Relaxed structures from a DFT study of these cases:
- solid Al(PEt3)Cl3; molecular crystal, 4 formula units per primitive cell, hypothetical packing copied from the Ga analogue
- gaseous Al(PEt3)Cl3; 4 formula units per primitive cell, hypothetical packing copied from the Ga analogue

They can include metastable forms, forms that only their symmetry keeps from distorting, and reference structures, such as a clean host or a free molecule. Many lattices were held, and may come from another functional.

The crystal (AlC6PH15Cl3), relaxed in rev-vdW-DF2 with the lattice free:
{"group": "P2_1/c", "cell": {"a": 7.273, "b": 12.757, "c": 14.955, "beta": 117.82}, "sites": [["Al", "4e", 0.227, 0.7352, 0.7849], ["C", "4e", 0.073, 0.0441, 0.3907], ["C", "4e", 0.1458, 0.51, 0.1871], ["C", "4e", 0.3701, 0.6497, 0.1129], ["C", "4e", 0.4093, 0.0355, 0.0828], ["C", "4e", 0.4146, 0.063, 0.1835], ["C", "4e", 0.4892, 0.2453, 0.3685], ["Cl", "4e", 0.0266, 0.6465, 0.653], ["Cl", "4e", 0.074, 0.7065, 0.3679], ["Cl", "4e", 0.4947, 0.1515, 0.6153], ["H", "4e", 0.0778, 0.0714, 0.4616], ["H", "4e", 0.1318, 0.1083, 0.3617], ["H", "4e", 0.1452, 0.0169, 0.7571], ["H", "4e", 0.1822, 0.522, 0.9092], ["H", "4e", 0.2035, 0.0557, 0.6591], ["H", "4e", 0.2148, 0.6651, 0.0492], ["H", "4e", 0.2604, 0.5022, 0.532], ["H", "4e", 0.2953, 0.1221, 0.1723], ["H", "4e", 0.335, 0.2346, 0.3029], ["H", "4e", 0.3824, 0.5061, 0.7184], ["H", "4e", 0.4247, 0.1063, 0.0447], ["H", "4e", 0.4336, 0.5795, 0.0936], ["H", "4e", 0.4395, 0.6839, 0.6443], ["H", "4e", 0.4654, 0.0191, 0.9073], ["H", "4e", 0.4661, 0.2406, 0.9352], ["P", "4e", 0.3361, 0.6163, 0.2232]]}

A free molecule (1 Al, 6 C, 3 Cl, 15 H and 1 P atoms), relaxed in rev-vdW-DF2:
26
pbc="F F F"
H -1.555 2.845 1.959
H -2.146 2.151 0.436
H -0.547 2.929 0.496
H 2.377 -2.267 1.887
H 1.803 -0.666 2.393
H 2.759 -0.836 0.903
H -2.166 -1.629 -2.647
H -0.592 -0.827 -2.845
H -0.72 -2.316 -1.881
H 0.281 1.145 2.082
H -1.3 0.33 2.026
H -0.077 -2.037 1.323
H 0.913 -2.207 -0.145
H -2.044 0.397 -1.179
H -2.174 -1.07 -0.18
Cl 2.674 -0.342 -2.317
Cl 0.27 2.312 -2.687
Cl 2.632 2.389 0.028
C -1.25 2.296 1.057
C 1.982 -1.309 1.52
C -1.227 -1.374 -2.134
C -0.603 0.964 1.449
C 0.702 -1.547 0.712
C -1.523 -0.53 -0.89
P -0.014 -0.011 0.012
Al 1.547 1.209 -1.38

A free molecule (1 Al, 6 C, 3 Cl, 15 H and 1 P atoms), relaxed in rev-vdW-DF2:
26
pbc="F F F"
H -1.75 2.668 2.037
H -2.325 1.939 0.525
H -0.801 2.858 0.545
H 2.554 -2.124 1.816
H 1.834 -0.607 2.39
H 2.812 -0.62 0.903
H -2.058 -1.725 -2.669
H -0.526 -0.84 -2.851
H -0.582 -2.344 -1.901
H 0.227 1.136 2.091
H -1.273 0.18 2.054
H 0.087 -2.079 1.241
H 1.101 -2.11 -0.221
H -2.06 0.285 -1.179
H -2.099 -1.195 -0.192
Cl 2.451 2.587 0.064
Cl 2.68 -0.076 -2.348
Cl 0.079 2.396 -2.637
C -1.426 2.158 1.119
C 2.076 -1.189 1.489
C -1.136 -1.427 -2.148
C -0.651 0.885 1.474
C 0.828 -1.503 0.658
C -1.482 -0.611 -0.898
P -0.006 -0.006 0.006
Al 1.446 1.362 -1.366
